Relaxed structures: Fm-3m TiN(100) on R-3m RbHoSe2(10-14)

12 cells of TiN(100) on 3 of RbHoSe2(10-14), with [011] along [20-2-1]; the film is strained by +4.7% and +3.1% in the plane and −1.4% along its normal. The learned potential PET-MAD placed the film on the substrate, for up to three pairs of terminations. DFT then relaxed up to 6 Å on each side of the interface, with the rest of the substrate held and the rest of the film rigid, and the same atoms of each slab alone.

The interface (18 Ho, 72 N, 18 Rb, 36 Se and 72 Ti atoms), relaxed in r2SCAN+rVV10:
216
Lattice="0 9.2543 0 -12.5285 0 0 0 0 43.2" pbc="T T F"
Se -12.527 2.468 7.123
Se -8.351 2.468 7.123
Se -4.175 2.468 7.123
Rb -10.435 8.978 7.112
Rb -6.259 8.978 7.112
Rb -2.083 8.978 7.112
Ho -10.442 4.283 7.609
Ho -6.266 4.283 7.609
Ho -2.09 4.283 7.609
Se -8.353 6.285 7.572
Se -4.177 6.285 7.572
Se 0 6.285 7.572
Rb -8.352 1.654 10.439
Rb -4.176 1.654 10.439
Rb 0.001 1.654 10.439
Se -10.441 4.351 10.369
Se -6.265 4.351 10.369
Se -2.089 4.351 10.369
Ho -8.354 6.362 10.456
Ho -4.178 6.362 10.456
Ho -0.002 6.362 10.456
Se -10.442 8.289 10.664
Se -6.266 8.289 10.664
Se -2.089 8.289 10.664
Se -8.352 6.275 13.366
Se -4.176 6.275 13.366
Se 0 6.275 13.366
Rb -10.441 3.6 13.586
Rb -6.264 3.6 13.586
Rb -2.088 3.6 13.586
Ho -10.441 8.228 13.586
Ho -6.264 8.228 13.586
Ho -2.088 8.228 13.586
Se -8.352 0.926 13.807
Se -4.176 0.926 13.807
Se 0 0.926 13.807
Se -10.441 8.159 16.453
Se -6.264 8.159 16.453
Se -2.088 8.159 16.453
Ho -8.352 0.858 16.673
Ho -4.176 0.858 16.673
Ho 0 0.858 16.673
Rb -8.352 5.485 16.673
Rb -4.176 5.485 16.673
Rb 0 5.485 16.673
Se -10.441 2.811 16.893
Se -6.264 2.811 16.893
Se -2.088 2.811 16.893
Se -4.162 0.791 19.529
Se -0.012 0.791 19.53
Se -8.351 0.813 19.552
Rb -2.088 7.338 19.69
Rb -10.468 7.359 19.734
Rb -6.233 7.36 19.729
Ho -10.494 2.751 19.778
Ho -6.207 2.75 19.774
Ho -2.088 2.786 19.763
Se -8.35 4.683 19.957
Se -4.157 4.677 19.982
Se -0.017 4.678 19.986
Rb -4.158 0.035 22.741
Rb -0.014 0.035 22.743
Se -10.476 2.743 22.712
Se -6.219 2.738 22.709
Se -2.089 2.666 22.705
Ho -8.34 4.675 22.702
Rb -8.349 0.054 22.774
Se -2.09 6.627 22.882
Ho -4.076 4.67 23.003
Ho -0.104 4.67 23.004
Se -10.507 6.526 22.968
Se -6.186 6.535 22.957
N -3.795 4.635 25.382
N -0.414 4.633 25.384
N -3.697 1.512 25.603
N -0.517 1.512 25.605
Ti -2.106 2.911 25.567
N -9.864 4.628 25.639
N -6.889 4.629 25.625
Ti -5.411 6.243 25.648
Ti -2.108 6.391 25.553
N -3.701 7.788 25.622
N -0.513 7.788 25.624
N -9.901 1.52 25.697
N -6.847 1.52 25.693
Ti -11.362 3.039 25.68
Ti -5.386 3.039 25.672
Ti -11.339 6.243 25.656
N -9.889 7.791 25.732
N -6.86 7.789 25.726
Ti -11.52 0.019 25.835
Ti -5.224 0.019 25.832
Ti -2.107 0.023 25.802
Ti -8.377 3.083 25.807
Ti -8.378 6.22 25.8
Ti -8.373 0.018 25.886
N -2.109 3.117 27.608
Ti -3.671 4.655 27.553
Ti -0.547 4.655 27.557
N -2.109 6.177 27.616
N -5.228 0.018 27.748
N -2.108 0.021 27.716
Ti -3.691 1.636 27.709
Ti -0.528 1.635 27.711
N -11.505 3.118 27.679
N -8.373 3.114 27.741
N -5.242 3.119 27.675
Ti -9.988 4.652 27.731
Ti -6.759 4.651 27.726
N -11.503 6.175 27.685
N -8.373 6.178 27.742
N -5.244 6.175 27.68
Ti -3.693 7.644 27.71
Ti -0.525 7.644 27.713
N -11.517 0.019 27.752
N -8.372 0.019 27.796
Ti -9.953 1.578 27.787
Ti -6.792 1.579 27.783
Ti -9.96 7.709 27.79
Ti -6.786 7.708 27.787
Ti -2.109 3.117 29.743
Ti -2.11 6.173 29.749
Ti -11.525 0.022 29.802
Ti -8.372 0.029 29.828
Ti -5.22 0.022 29.801
Ti -2.108 0.023 29.792
N -9.941 1.563 29.843
N -6.804 1.563 29.841
N -3.665 1.566 29.805
N -0.552 1.566 29.806
Ti -11.523 3.114 29.775
Ti -8.372 3.109 29.808
Ti -5.223 3.115 29.773
N -9.941 4.645 29.819
N -6.804 4.645 29.817
N -3.663 4.646 29.761
N -0.554 4.646 29.762
Ti -11.523 6.172 29.779
Ti -8.372 6.181 29.807
Ti -5.224 6.171 29.777
N -9.94 7.733 29.845
N -6.805 7.733 29.843
N -3.667 7.728 29.805
N -0.551 7.728 29.807
N -11.502 0.02 31.869
N -8.37 0.02 31.869
N -5.238 0.02 31.869
N -2.106 0.02 31.869
Ti -9.941 1.562 31.889
Ti -6.808 1.562 31.889
Ti -3.676 1.562 31.889
Ti -0.544 1.562 31.889
N -11.502 3.104 31.869
N -8.37 3.104 31.869
N -5.238 3.104 31.869
N -2.106 3.104 31.869
Ti -9.941 4.647 31.889
Ti -6.808 4.647 31.889
Ti -3.676 4.647 31.889
Ti -0.544 4.647 31.889
N -11.502 6.189 31.869
N -8.37 6.189 31.869
N -5.238 6.189 31.869
N -2.106 6.189 31.869
Ti -9.941 7.732 31.889
Ti -6.808 7.732 31.889
Ti -3.676 7.732 31.889
Ti -0.544 7.732 31.889
Ti -11.504 0.018 33.949
Ti -8.372 0.018 33.949
Ti -5.24 0.018 33.949
Ti -2.107 0.018 33.949
Ti -11.504 3.103 33.949
Ti -8.372 3.103 33.949
Ti -5.24 3.103 33.949
Ti -2.107 3.103 33.949
Ti -11.504 6.188 33.949
Ti -8.372 6.188 33.949
Ti -5.24 6.188 33.949
Ti -2.107 6.188 33.949
N -9.936 1.562 33.969
N -6.804 1.562 33.969
N -3.672 1.562 33.969
N -0.54 1.562 33.969
N -9.936 4.646 33.969
N -6.804 4.646 33.969
N -3.672 4.646 33.969
N -0.54 4.646 33.969
N -9.936 7.731 33.969
N -6.804 7.731 33.969
N -3.672 7.731 33.969
N -0.54 7.731 33.969
Ti -9.936 1.56 35.914
Ti -6.804 1.56 35.914
Ti -3.672 1.56 35.914
Ti -0.54 1.56 35.914
Ti -9.936 4.645 35.914
Ti -6.804 4.645 35.914
Ti -3.672 4.645 35.914
Ti -0.54 4.645 35.914
Ti -9.936 7.73 35.914
Ti -6.804 7.73 35.914
Ti -3.672 7.73 35.914
Ti -0.54 7.73 35.914
N -11.499 0.02 36.062
N -8.367 0.02 36.062
N -5.235 0.02 36.062
N -2.103 0.02 36.062
N -11.499 3.105 36.062
N -8.367 3.105 36.062
N -5.235 3.105 36.062
N -2.103 3.105 36.062
N -11.499 6.189 36.062
N -8.367 6.189 36.062
N -5.235 6.189 36.062
N -2.103 6.189 36.062

The strained slab of Fm-3m TiN(100) alone (72 N and 72 Ti atoms), relaxed in r2SCAN+rVV10:
144
Lattice="0 9.2543 0 -12.5285 0 0 0 0 24" pbc="T T F"
N -9.937 1.569 6.772
N -6.804 1.568 6.772
N -3.672 1.568 6.772
N -0.54 1.568 6.772
N -9.936 4.653 6.772
N -6.804 4.653 6.772
N -3.672 4.653 6.772
N -0.54 4.653 6.772
N -9.936 7.738 6.772
N -6.804 7.737 6.772
N -3.672 7.738 6.772
N -0.54 7.738 6.772
Ti -11.504 0.025 6.915
Ti -8.371 0.026 6.915
Ti -5.239 0.025 6.915
Ti -2.107 0.025 6.915
Ti -11.503 3.109 6.915
Ti -8.372 3.11 6.915
Ti -5.24 3.11 6.915
Ti -2.107 3.111 6.915
Ti -11.504 6.195 6.915
Ti -8.37 6.195 6.915
Ti -5.239 6.195 6.915
Ti -2.107 6.195 6.915
N -11.503 0.026 8.863
N -8.371 0.026 8.863
N -5.239 0.026 8.863
N -2.106 0.026 8.863
Ti -9.937 1.568 8.892
Ti -6.804 1.568 8.892
Ti -3.674 1.569 8.892
Ti -0.541 1.568 8.893
N -11.503 3.11 8.863
N -8.371 3.111 8.863
N -5.239 3.111 8.863
N -2.107 3.111 8.863
Ti -9.938 4.653 8.892
Ti -6.805 4.652 8.893
Ti -3.673 4.652 8.892
Ti -0.541 4.653 8.892
N -11.503 6.195 8.863
N -8.371 6.195 8.863
N -5.239 6.195 8.863
N -2.107 6.195 8.863
Ti -9.938 7.738 8.892
Ti -6.805 7.739 8.892
Ti -3.673 7.739 8.893
Ti -0.541 7.738 8.892
Ti -11.502 0.026 10.948
Ti -8.371 0.027 10.948
Ti -5.24 0.026 10.948
Ti -2.106 0.025 10.948
Ti -11.503 3.111 10.948
Ti -8.371 3.111 10.948
Ti -5.239 3.111 10.948
Ti -2.107 3.112 10.948
Ti -11.504 6.196 10.948
Ti -8.371 6.196 10.948
Ti -5.238 6.195 10.948
Ti -2.106 6.195 10.948
N -9.937 1.569 10.98
N -6.805 1.568 10.98
N -3.672 1.569 10.98
N -0.54 1.568 10.98
N -9.937 4.653 10.98
N -6.805 4.653 10.98
N -3.672 4.653 10.98
N -0.54 4.653 10.98
N -9.936 7.738 10.98
N -6.804 7.738 10.98
N -3.672 7.738 10.98
N -0.54 7.738 10.98
N -11.501 0.026 13.031
N -8.369 0.026 13.031
N -5.237 0.026 13.031
N -2.104 0.026 13.031
N -11.501 3.111 13.031
N -8.369 3.111 13.031
N -5.237 3.111 13.031
N -2.104 3.111 13.031
N -11.501 6.196 13.031
N -8.369 6.196 13.031
N -5.237 6.196 13.031
N -2.104 6.196 13.031
Ti -9.939 1.569 13.051
Ti -6.807 1.569 13.051
Ti -3.675 1.569 13.051
Ti -0.542 1.569 13.051
Ti -9.939 4.654 13.051
Ti -6.807 4.654 13.051
Ti -3.675 4.654 13.051
Ti -0.542 4.654 13.051
Ti -9.939 7.738 13.051
Ti -6.807 7.738 13.051
Ti -3.675 7.738 13.051
Ti -0.542 7.738 13.051
Ti -11.502 0.025 15.111
Ti -8.37 0.025 15.111
Ti -5.238 0.025 15.111
Ti -2.106 0.025 15.111
N -9.935 1.568 15.131
N -6.802 1.568 15.131
N -3.67 1.568 15.131
N -0.538 1.568 15.131
Ti -11.502 3.11 15.111
Ti -8.37 3.11 15.111
Ti -5.238 3.11 15.111
Ti -2.106 3.11 15.111
N -9.935 4.653 15.131
N -6.802 4.653 15.131
N -3.67 4.653 15.131
N -0.538 4.653 15.131
Ti -11.502 6.195 15.111
Ti -8.37 6.195 15.111
Ti -5.238 6.195 15.111
Ti -2.106 6.195 15.111
N -9.935 7.738 15.131
N -6.802 7.738 15.131
N -3.67 7.738 15.131
N -0.538 7.738 15.131
Ti -9.934 1.567 17.076
Ti -6.802 1.567 17.076
Ti -3.67 1.567 17.076
Ti -0.538 1.567 17.076
Ti -9.934 4.652 17.076
Ti -6.802 4.652 17.076
Ti -3.67 4.652 17.076
Ti -0.538 4.652 17.076
Ti -9.934 7.737 17.076
Ti -6.802 7.737 17.076
Ti -3.67 7.737 17.076
Ti -0.538 7.737 17.076
N -11.498 0.027 17.224
N -8.366 0.027 17.224
N -5.234 0.027 17.224
N -2.101 0.027 17.224
N -11.498 3.111 17.224
N -8.366 3.111 17.224
N -5.234 3.111 17.224
N -2.101 3.111 17.224
N -11.498 6.196 17.224
N -8.366 6.196 17.224
N -5.234 6.196 17.224
N -2.101 6.196 17.224
